Relaxed structures: I4/mmm WSi2(110) on Pm-3m MgAu(111)

1 cell of WSi2(110) on 1 of MgAu(111), with [1-1-1] along [10-1]; the film is strained by +2.2% and +1.6% in the plane and −0.4% along its normal. The learned potential PET-MAD placed the film on the substrate, for up to three pairs of terminations. DFT then relaxed up to 6 Å on each side of the interface, with the rest of the substrate held and the rest of the film rigid, and the same atoms of each slab alone.

The interface (7 Au, 7 Mg, 12 Si and 6 W atoms), relaxed in r2SCAN+rVV10:
32
Lattice="4.6009 0 0 -2.3004 3.9845 0 0 0 38.4" pbc="T T F"
Mg -0.001 2.656 6.615
Au 2.303 1.327 7.477
Mg 2.3 3.984 8.366
Au -0.002 2.655 9.406
Mg 2.301 1.327 10.288
Au 2.299 3.983 11.22
Mg 0 2.656 12.18
Au 2.3 1.328 13.119
Mg -2.285 3.977 14.099
Au 0.036 2.64 14.988
Mg 2.332 1.325 15.873
Au 0.047 0.049 16.966
Mg 0.055 2.705 17.878
Au 2.349 1.377 18.519
Si 1.175 0.671 20.582
Si -1.051 2.044 20.574
W 1.209 3.353 20.638
Si 0.044 0.017 22.807
W 2.356 1.353 22.833
Si 0.073 2.689 22.797
Si 1.221 0.694 25.068
Si -1.099 2.011 25.066
W 1.211 3.344 25.076
Si 0.048 0.013 27.322
W 2.361 1.352 27.322
Si 0.077 2.687 27.322
W 1.212 3.346 29.517
Si 1.218 0.692 29.584
Si -1.096 2.011 29.582
W 2.365 1.351 31.692
Si 0.033 0.009 31.834
Si 0.087 2.694 31.836

The strained slab of I4/mmm WSi2(110) alone (12 Si and 6 W atoms), relaxed in r2SCAN+rVV10:
18
Lattice="4.6009 0 0 -2.3004 3.9845 0 0 0 25.6" pbc="T T F"
Si 1.305 0.704 7.119
Si -1.13 1.993 7.119
W 1.238 3.34 7.283
Si 0.077 0.016 9.385
W 2.388 1.348 9.442
Si 0.098 2.68 9.385
Si 1.243 0.687 11.66
Si -1.067 2.01 11.661
W 1.238 3.341 11.672
Si 0.075 0.01 13.916
W 2.388 1.349 13.916
Si 0.103 2.684 13.917
W 1.238 3.343 16.112
Si 1.245 0.689 16.179
Si -1.069 2.009 16.177
W 2.391 1.349 18.287
Si 0.06 0.006 18.428
Si 0.114 2.691 18.431

The interface (7 Au, 7 Mg, 12 Si and 6 W atoms), relaxed in r2SCAN+rVV10:
32
Lattice="4.6009 0 0 -2.3004 3.9845 0 0 0 38.4" pbc="T T F"
Au 2.302 1.326 6.609
Mg -2.299 3.984 7.226
Au 0 2.657 8.082
Mg 2.301 1.328 9.214
Au -2.3 3.984 10.09
Mg 0.001 2.656 10.988
Au 2.3 1.328 11.962
Mg 0 0 12.901
Au -0.02 2.668 13.846
Mg 2.294 1.346 14.805
Au 0.014 0.033 15.669
Mg -0.006 2.666 16.646
Au 2.301 1.345 17.647
Mg 2.235 3.959 18.36
W 3.108 1.796 20.618
Si 0.857 3.138 20.576
Si 0.821 0.492 20.678
Si 2.005 1.153 22.822
Si -0.326 2.466 22.808
W 1.982 3.798 22.867
Si 0.827 0.474 25.091
W 3.136 1.807 25.095
Si 0.84 3.137 25.097
Si 2 1.149 27.345
Si -0.329 2.46 27.344
W 1.984 3.799 27.344
W 3.135 1.808 29.54
Si 0.827 0.474 29.604
Si 0.841 3.139 29.606
W 1.987 3.798 31.715
Si 2.01 1.156 31.859
Si -0.344 2.456 31.856
